Relaxed structures: Pm-3m ScPt3(100) on R-3m RbDyS2(11-20)

7 cells of ScPt3(100) on 2 of RbDyS2(11-20), with [021] along [2-201]; the film is strained by +0.6% and −4.2% in the plane and +2.1% along its normal. The learned potential PET-MAD placed the film on the substrate, for up to three pairs of terminations. DFT then relaxed up to 6 Å on each side of the interface, with the rest of the substrate held and the rest of the film rigid, and the same atoms of each slab alone.

The interface (18 Dy, 63 Pt, 18 Rb, 36 S and 21 Sc atoms), relaxed in r2SCAN+rVV10:
156
Lattice="-4.6665 7.609 0 -9.333 -7.609 0 0 0 43.2" pbc="T T F"
Rb -9.332 -7.607 7.151
Rb -6.999 0.002 7.151
S -6.823 -5.208 7.432
S -9.505 -2.395 7.433
S -4.49 2.401 7.432
S -7.172 5.214 7.433
Dy -11.664 -3.801 7.848
Dy -4.665 -3.801 7.848
Dy -8.165 -3.802 9.355
Rb -10.498 0.002 9.401
Rb -3.498 0.002 9.401
Dy -5.832 3.807 9.355
S -10.447 -5.359 9.539
S -5.884 -2.246 9.538
S -8.114 2.25 9.539
S -3.55 5.363 9.538
S -6.991 -5.255 11.511
S -9.34 -2.354 11.511
S -4.657 2.354 11.511
S -7.006 5.255 11.511
Dy -4.666 -3.803 11.591
Rb -13.996 -0.001 11.55
Rb -6.996 -0.001 11.55
Dy -2.333 3.806 11.591
S -10.5 -5.276 13.552
Dy -8.166 -3.804 13.552
S -5.833 -2.333 13.552
Rb -10.5 0 13.552
Rb -3.5 0 13.552
S -8.166 2.333 13.552
Dy -5.833 3.805 13.552
S -3.5 5.276 13.552
S -7 -5.276 15.572
Dy -4.667 -3.804 15.572
S -9.333 -2.333 15.572
Rb -7 0 15.572
Rb 0 0 15.572
S -4.667 2.333 15.572
Dy -2.333 3.805 15.572
S -7 5.276 15.572
S -10.5 -5.276 17.593
Dy -8.166 -3.804 17.593
S -5.833 -2.333 17.593
Rb -10.5 0 17.593
Rb -3.5 0 17.593
S -8.166 2.333 17.593
Dy -5.833 3.805 17.593
S -3.5 5.276 17.593
Rb -6.962 -0.035 19.547
S -7.014 -5.327 19.646
Dy -11.66 -3.78 19.604
Rb -0.048 0.031 19.585
S -4.656 2.336 19.621
Dy -9.329 3.789 19.576
S -7.027 5.304 19.609
S -9.289 -2.341 19.689
S -8.116 2.26 21.483
S -3.525 5.346 21.521
Dy -8.115 -3.926 21.65
S -5.848 -2.443 21.613
Dy -5.854 3.844 21.625
S -10.572 -5.107 21.71
Rb -3.555 0.098 21.838
Rb -10.368 -0.15 22.065
Rb -6.846 0.008 23.235
Rb -0.164 -0.012 23.225
Dy -9.26 3.616 23.493
S -7.137 5.298 23.5
Dy -2.515 4.03 23.642
S -6.976 -5.34 23.661
S -4.773 2.474 23.749
S -9.173 -2.573 24.347
Pt -10.861 -1.545 25.692
Pt -10.154 -4.331 25.847
Pt -7.48 -3.713 25.757
Pt -11.537 1.11 25.767
Pt -8.824 1.734 25.836
Pt -6.15 2.122 25.827
Pt -3.453 2.609 25.839
Pt -6.746 4.901 25.814
Pt -8.163 -0.965 25.9
Pt -4.122 5.445 25.884
Pt -9.503 -7.006 26.046
Pt -4.812 -3.152 26.016
Pt -5.451 -0.531 26.019
Pt -2.804 -0.014 25.967
Sc -11.828 -3.193 27.801
Pt -12.394 -0.482 27.828
Sc -9.811 0.077 27.833
Pt -10.526 2.772 27.843
Sc -7.809 3.286 27.843
Sc -8.46 -5.371 27.862
Pt -9.141 -2.677 27.878
Sc -6.514 -2.115 27.902
Pt -3.764 -1.591 27.946
Pt -7.158 0.609 27.876
Sc -4.5 1.132 27.91
Pt -1.854 1.745 27.884
Pt -5.202 3.866 27.859
Sc -5.797 6.569 27.886
Pt -9.474 -6.998 29.869
Pt -10.145 -4.284 29.908
Pt -7.482 -3.749 29.916
Pt -4.814 -3.216 29.905
Pt -10.816 -1.571 29.876
Pt -8.165 -1.023 29.902
Pt -5.488 -0.491 29.924
Pt -2.812 0.07 29.923
Pt -11.48 1.151 29.9
Pt -8.818 1.691 29.887
Pt -6.144 2.232 29.905
Pt -3.482 2.798 29.88
Pt -6.809 4.945 29.927
Pt -4.143 5.499 29.881
Sc -8.48 -5.374 31.923
Sc -11.814 -3.2 31.923
Pt -9.148 -2.655 31.917
Sc -6.481 -2.113 31.923
Pt -3.815 -1.568 31.917
Pt -12.481 -0.481 31.917
Sc -9.814 0.061 31.923
Pt -7.148 0.606 31.917
Sc -4.481 1.148 31.923
Pt -1.815 1.693 31.917
Pt -10.481 2.78 31.917
Sc -7.814 3.322 31.923
Pt -5.148 3.867 31.917
Sc -5.814 6.583 31.923
Pt -9.483 -7.003 33.958
Pt -10.148 -4.284 33.95
Pt -7.484 -3.742 33.958
Pt -4.815 -3.197 33.95
Pt -10.817 -1.568 33.958
Pt -8.148 -1.023 33.95
Pt -5.484 -0.481 33.958
Pt -2.815 0.064 33.95
Pt -11.481 1.151 33.95
Pt -8.817 1.693 33.958
Pt -6.148 2.238 33.95
Pt -3.484 2.78 33.958
Pt -6.817 4.954 33.958
Pt -4.148 5.499 33.95
Pt -9.152 -2.65 35.944
Pt -3.819 -1.563 35.944
Pt -12.485 -0.476 35.944
Pt -7.152 0.611 35.944
Pt -1.819 1.698 35.944
Pt -10.485 2.785 35.944
Pt -5.152 3.872 35.944
Sc -8.485 -5.372 36.06
Sc -11.818 -3.198 36.06
Sc -6.485 -2.111 36.06
Sc -9.818 0.063 36.06
Sc -4.485 1.15 36.06
Sc -7.819 3.324 36.06
Sc -5.819 6.585 36.06

The slab of R-3m RbDyS2(11-20) alone (18 Dy, 18 Rb and 36 S atoms), relaxed in r2SCAN+rVV10:
72
Lattice="-4.6665 7.609 0 -9.333 -7.609 0 0 0 30.24" pbc="T T F"
Rb -9.332 -7.607 6.699
Rb -6.999 0.002 6.699
S -6.823 -5.208 6.98
S -9.505 -2.395 6.981
S -4.49 2.401 6.98
S -7.172 5.214 6.981
Dy -11.664 -3.801 7.396
Dy -4.665 -3.801 7.396
Dy -8.165 -3.802 8.903
Rb -10.498 0.002 8.949
Rb -3.498 0.002 8.949
Dy -5.832 3.807 8.903
S -10.447 -5.359 9.087
S -5.884 -2.246 9.086
S -8.114 2.25 9.087
S -3.55 5.363 9.086
S -6.991 -5.255 11.058
Dy -4.666 -3.803 11.139
S -9.34 -2.354 11.059
Rb -13.996 -0.001 11.098
Rb -6.996 -0.001 11.098
S -4.657 2.354 11.058
Dy -2.333 3.806 11.139
S -7.006 5.255 11.059
S -10.5 -5.276 13.099
Dy -8.166 -3.804 13.099
S -5.833 -2.333 13.099
Rb -10.5 0 13.099
Rb -3.5 0 13.099
S -8.166 2.333 13.099
Dy -5.833 3.805 13.099
S -3.5 5.276 13.099
S -7 -5.276 15.12
Dy -4.667 -3.804 15.12
S -9.333 -2.333 15.12
Rb -7 0 15.12
Rb 0 0 15.12
S -4.667 2.333 15.12
Dy -2.333 3.805 15.12
S -7 5.276 15.12
S -10.5 -5.276 17.141
Dy -8.166 -3.804 17.141
S -5.833 -2.333 17.141
Rb -10.5 0 17.141
Rb -3.5 0 17.141
S -8.166 2.333 17.141
Dy -5.833 3.805 17.141
S -3.5 5.276 17.141
Dy -4.667 -3.805 19.086
Rb -7 -0.001 19.133
Dy -2.333 3.804 19.086
Rb -4.666 7.607 19.132
S -6.998 -5.255 19.172
S -9.335 -2.355 19.172
S -4.665 2.354 19.172
S -7.002 5.255 19.172
S -10.46 -5.352 21.138
S -5.874 -2.258 21.138
S -8.127 2.259 21.138
S -3.539 5.351 21.137
Dy -8.166 -3.806 21.328
Rb -10.498 -0.001 21.278
Rb -3.501 0 21.277
Dy -5.833 3.804 21.328
Dy -4.667 -3.804 22.822
Dy -2.334 3.804 22.821
S -6.828 -5.204 23.238
S -9.504 -2.407 23.238
S -4.497 2.405 23.238
S -7.17 5.205 23.237
Rb -7.008 -0.002 23.535
Rb -4.672 7.604 23.535

The strained slab of Pm-3m ScPt3(100) alone (63 Pt and 21 Sc atoms), relaxed in r2SCAN+rVV10:
84
Lattice="-4.6665 7.609 0 -9.333 -7.609 0 0 0 24" pbc="T T F"
Pt -9.476 -7.01 6.936
Pt -10.142 -4.292 6.932
Pt -7.476 -3.749 6.936
Pt -4.809 -3.205 6.932
Pt -10.809 -1.574 6.936
Pt -8.143 -1.031 6.932
Pt -5.476 -0.488 6.936
Pt -2.809 0.056 6.932
Pt -11.476 1.143 6.932
Pt -8.809 1.686 6.936
Pt -6.143 2.23 6.932
Pt -3.476 2.774 6.936
Pt -6.809 4.948 6.936
Pt -4.143 5.491 6.932
Sc -8.476 -5.38 8.834
Sc -11.809 -3.205 8.833
Sc -6.476 -2.118 8.834
Sc -9.809 0.056 8.833
Sc -4.476 1.143 8.833
Sc -7.809 3.317 8.833
Sc -5.81 6.578 8.833
Pt -9.143 -2.662 8.88
Pt -3.809 -1.575 8.879
Pt -12.476 -0.488 8.879
Pt -7.143 0.6 8.879
Pt -1.81 1.687 8.879
Pt -10.476 2.774 8.879
Pt -5.143 3.861 8.879
Pt -9.476 -7.01 10.895
Pt -10.142 -4.292 10.898
Pt -7.476 -3.749 10.895
Pt -4.809 -3.205 10.898
Pt -10.809 -1.575 10.895
Pt -8.142 -1.031 10.898
Pt -5.476 -0.487 10.895
Pt -2.809 0.056 10.898
Pt -11.476 1.143 10.898
Pt -8.809 1.687 10.895
Pt -6.143 2.23 10.898
Pt -3.476 2.773 10.895
Pt -6.809 4.948 10.895
Pt -4.143 5.491 10.898
Sc -8.475 -5.38 12.916
Sc -11.808 -3.206 12.916
Pt -9.142 -2.661 12.911
Sc -6.475 -2.119 12.916
Pt -3.809 -1.574 12.911
Pt -12.476 -0.487 12.911
Sc -9.808 0.055 12.916
Pt -7.142 0.6 12.911
Sc -4.475 1.142 12.916
Pt -1.809 1.687 12.911
Pt -10.476 2.774 12.911
Sc -7.809 3.316 12.916
Pt -5.143 3.861 12.911
Sc -5.809 6.577 12.916
Pt -10.142 -4.29 14.944
Pt -4.809 -3.203 14.944
Pt -8.143 -1.029 14.944
Pt -2.809 0.058 14.944
Pt -11.476 1.145 14.944
Pt -6.143 2.232 14.944
Pt -4.143 5.493 14.944
Pt -9.478 -7.01 14.951
Pt -7.478 -3.748 14.951
Pt -10.811 -1.574 14.951
Pt -5.478 -0.487 14.951
Pt -8.811 1.687 14.951
Pt -3.478 2.774 14.951
Pt -6.811 4.948 14.951
Pt -9.146 -2.656 16.937
Pt -3.813 -1.569 16.937
Pt -12.48 -0.482 16.937
Pt -7.147 0.605 16.937
Pt -1.813 1.692 16.937
Pt -10.48 2.779 16.937
Pt -5.147 3.866 16.937
Sc -8.48 -5.378 17.053
Sc -11.813 -3.204 17.053
Sc -6.48 -2.117 17.053
Sc -9.813 0.057 17.053
Sc -4.48 1.144 17.053
Sc -7.813 3.318 17.053
Sc -5.813 6.579 17.053

The interface (18 Dy, 63 Pt, 18 Rb, 36 S and 21 Sc atoms), relaxed in r2SCAN+rVV10:
156
Lattice="-4.6665 7.609 0 -9.333 -7.609 0 0 0 43.2" pbc="T T F"
Rb -9.332 -7.607 7.127
Rb -6.999 0.002 7.127
S -6.823 -5.208 7.408
S -9.505 -2.395 7.409
S -4.49 2.401 7.408
S -7.172 5.214 7.409
Dy -11.664 -3.801 7.823
Dy -4.665 -3.801 7.823
Dy -8.165 -3.802 9.331
Dy -5.832 3.807 9.331
Rb -10.498 0.002 9.377
Rb -3.498 0.002 9.377
S -10.447 -5.359 9.514
S -5.884 -2.246 9.514
S -8.114 2.25 9.514
S -3.55 5.363 9.514
S -6.991 -5.255 11.486
S -9.34 -2.354 11.487
Rb -13.996 -0.001 11.526
Rb -6.996 -0.001 11.526
S -4.657 2.354 11.486
S -7.006 5.255 11.487
Dy -4.666 -3.803 11.567
Dy -2.333 3.806 11.567
S -10.5 -5.276 13.527
Dy -8.166 -3.804 13.527
S -5.833 -2.333 13.527
Rb -10.5 0 13.527
Rb -3.5 0 13.527
S -8.166 2.333 13.527
Dy -5.833 3.805 13.527
S -3.5 5.276 13.527
S -7 -5.276 15.548
Dy -4.667 -3.804 15.548
S -9.333 -2.333 15.548
Rb -7 0 15.548
Rb 0 0 15.548
S -4.667 2.333 15.548
Dy -2.333 3.805 15.548
S -7 5.276 15.548
S -10.5 -5.276 17.569
Dy -8.166 -3.804 17.569
S -5.833 -2.333 17.569
Rb -10.5 0 17.569
Rb -3.5 0 17.569
S -8.166 2.333 17.569
Dy -5.833 3.805 17.569
S -3.5 5.276 17.569
Rb -7.011 -0.012 19.508
Dy -9.346 3.784 19.545
S -7.017 -5.335 19.642
Dy -11.656 -3.803 19.568
Rb -0.048 0.002 19.558
S -4.663 2.318 19.574
S -7.033 5.284 19.564
S -9.293 -2.376 19.692
S -5.933 -2.375 21.531
S -8.169 2.308 21.51
S -3.516 5.283 21.506
S -10.562 -5.203 21.637
Dy -5.878 3.809 21.581
Dy -8.143 -3.964 21.705
Rb -3.582 0.1 21.761
Rb -10.412 -0.143 21.958
Rb -6.992 0.006 23.182
Rb -0.051 -0.035 23.247
Dy -4.622 -3.72 23.436
S -7.042 5.356 23.375
Dy -2.536 3.891 23.57
S -6.866 -5.412 23.747
S -4.836 2.409 23.814
S -9.226 -2.715 24.236
Sc -7.388 -3.926 25.93
Pt -11.484 0.947 25.92
Pt -6.166 1.956 25.925
Sc -6.672 4.773 25.86
Pt -10.223 -4.482 25.976
Pt -8.084 -1.194 26.026
Pt -3.962 5.306 25.998
Pt -4.728 -3.383 26.121
Sc -10.763 -1.7 26.128
Pt -2.722 -0.129 26.131
Sc -8.826 1.548 26.143
Sc -5.358 -0.746 26.173
Sc -3.542 2.534 26.172
Sc -9.43 -7.196 26.262
Pt -8.413 -5.505 28.032
Pt -7.107 0.409 27.994
Pt -7.725 3.136 28.027
Pt -5.101 3.688 28.043
Pt -11.761 -3.37 28.094
Pt -9.092 -2.849 28.067
Pt -6.444 -2.316 28.064
Pt -3.73 -1.77 28.108
Pt -12.413 -0.631 28.083
Pt -9.77 -0.109 28.055
Pt -4.446 0.955 28.094
Pt -1.759 1.542 28.077
Pt -10.441 2.596 28.075
Pt -5.744 6.352 28.068
Sc -9.418 -7.179 30.084
Pt -10.086 -4.466 30.101
Sc -7.424 -3.915 30.106
Pt -4.749 -3.387 30.094
Sc -10.75 -1.75 30.101
Pt -8.092 -1.193 30.09
Sc -5.424 -0.678 30.09
Pt -2.74 -0.106 30.106
Pt -11.418 0.977 30.108
Sc -8.748 1.519 30.078
Pt -6.098 2.039 30.085
Sc -3.433 2.609 30.1
Sc -6.748 4.759 30.103
Pt -4.083 5.327 30.098
Pt -8.421 -5.551 32.114
Pt -11.754 -3.377 32.114
Pt -9.088 -2.835 32.114
Pt -6.421 -2.29 32.114
Pt -3.754 -1.748 32.114
Pt -12.421 -0.661 32.114
Pt -9.754 -0.116 32.114
Pt -7.088 0.426 32.114
Pt -4.421 0.971 32.114
Pt -1.755 1.513 32.114
Pt -10.421 2.6 32.114
Pt -7.754 3.145 32.114
Pt -5.088 3.687 32.114
Pt -5.754 6.406 32.114
Pt -10.088 -4.463 34.109
Pt -4.755 -3.376 34.109
Pt -8.088 -1.202 34.109
Pt -2.755 -0.115 34.109
Pt -11.421 0.972 34.109
Pt -6.088 2.059 34.109
Pt -4.089 5.32 34.109
Sc -9.421 -7.182 34.171
Sc -7.421 -3.921 34.171
Sc -10.755 -1.747 34.171
Sc -5.421 -0.66 34.171
Sc -8.755 1.514 34.171
Sc -3.421 2.601 34.171
Sc -6.755 4.775 34.171
Pt -8.421 -5.551 36.069
Pt -11.755 -3.377 36.069
Pt -9.088 -2.832 36.076
Pt -6.421 -2.29 36.069
Pt -3.755 -1.745 36.076
Pt -12.421 -0.658 36.076
Pt -9.755 -0.116 36.069
Pt -7.088 0.429 36.076
Pt -4.421 0.971 36.069
Pt -1.755 1.516 36.076
Pt -10.421 2.603 36.076
Pt -7.755 3.145 36.069
Pt -5.088 3.69 36.076
Pt -5.755 6.406 36.069

The strained slab of Pm-3m ScPt3(100) alone (63 Pt and 21 Sc atoms), relaxed in r2SCAN+rVV10:
84
Lattice="-4.6665 7.609 0 -9.333 -7.609 0 0 0 24" pbc="T T F"
Sc -9.44 -7.229 7.006
Sc -7.441 -3.967 7.006
Sc -10.774 -1.794 7.007
Sc -5.44 -0.707 7.006
Sc -8.774 1.468 7.006
Sc -3.44 2.554 7.006
Sc -6.774 4.728 7.006
Pt -10.107 -4.511 7.082
Pt -4.774 -3.424 7.082
Pt -8.107 -1.249 7.082
Pt -2.774 -0.163 7.082
Pt -11.44 0.925 7.082
Pt -6.107 2.011 7.082
Pt -4.108 5.271 7.082
Pt -8.44 -5.598 9.042
Pt -11.774 -3.424 9.042
Pt -6.441 -2.337 9.042
Pt -9.774 -0.163 9.042
Pt -4.441 0.924 9.042
Pt -7.774 3.098 9.042
Pt -5.774 6.359 9.042
Pt -9.107 -2.88 9.066
Pt -3.774 -1.794 9.066
Pt -12.44 -0.707 9.065
Pt -7.107 0.381 9.066
Pt -1.774 1.467 9.066
Pt -10.44 2.555 9.066
Pt -5.107 3.641 9.066
Sc -9.44 -7.229 11.064
Pt -10.107 -4.511 11.079
Sc -7.44 -3.968 11.064
Pt -4.774 -3.424 11.079
Sc -10.774 -1.794 11.064
Pt -8.107 -1.25 11.079
Sc -5.44 -0.707 11.064
Pt -2.774 -0.164 11.079
Pt -11.44 0.924 11.079
Sc -8.774 1.467 11.064
Pt -6.107 2.011 11.08
Sc -3.44 2.554 11.064
Sc -6.774 4.728 11.064
Pt -4.107 5.272 11.079
Pt -8.44 -5.598 13.093
Pt -11.773 -3.424 13.093
Pt -9.107 -2.881 13.093
Pt -6.44 -2.337 13.093
Pt -3.774 -1.794 13.093
Pt -12.44 -0.707 13.093
Pt -9.773 -0.163 13.093
Pt -7.107 0.38 13.093
Pt -4.44 0.924 13.093
Pt -1.774 1.467 13.093
Pt -10.44 2.554 13.093
Pt -7.774 3.098 13.093
Pt -5.107 3.641 13.093
Pt -5.774 6.359 13.093
Pt -10.107 -4.51 15.088
Pt -4.774 -3.423 15.088
Pt -8.107 -1.249 15.088
Pt -2.774 -0.162 15.088
Pt -11.441 0.925 15.088
Pt -6.108 2.012 15.088
Pt -4.108 5.273 15.088
Sc -9.441 -7.228 15.15
Sc -7.441 -3.967 15.15
Sc -10.774 -1.793 15.15
Sc -5.441 -0.706 15.15
Sc -8.774 1.468 15.15
Sc -3.441 2.555 15.15
Sc -6.774 4.729 15.15
Pt -8.441 -5.597 17.048
Pt -11.774 -3.423 17.048
Pt -6.441 -2.336 17.048
Pt -9.774 -0.162 17.048
Pt -4.441 0.925 17.048
Pt -7.774 3.099 17.048
Pt -5.774 6.36 17.048
Pt -9.107 -2.879 17.055
Pt -3.774 -1.792 17.055
Pt -12.441 -0.705 17.055
Pt -7.107 0.382 17.055
Pt -1.774 1.469 17.055
Pt -10.441 2.556 17.055
Pt -5.108 3.643 17.055
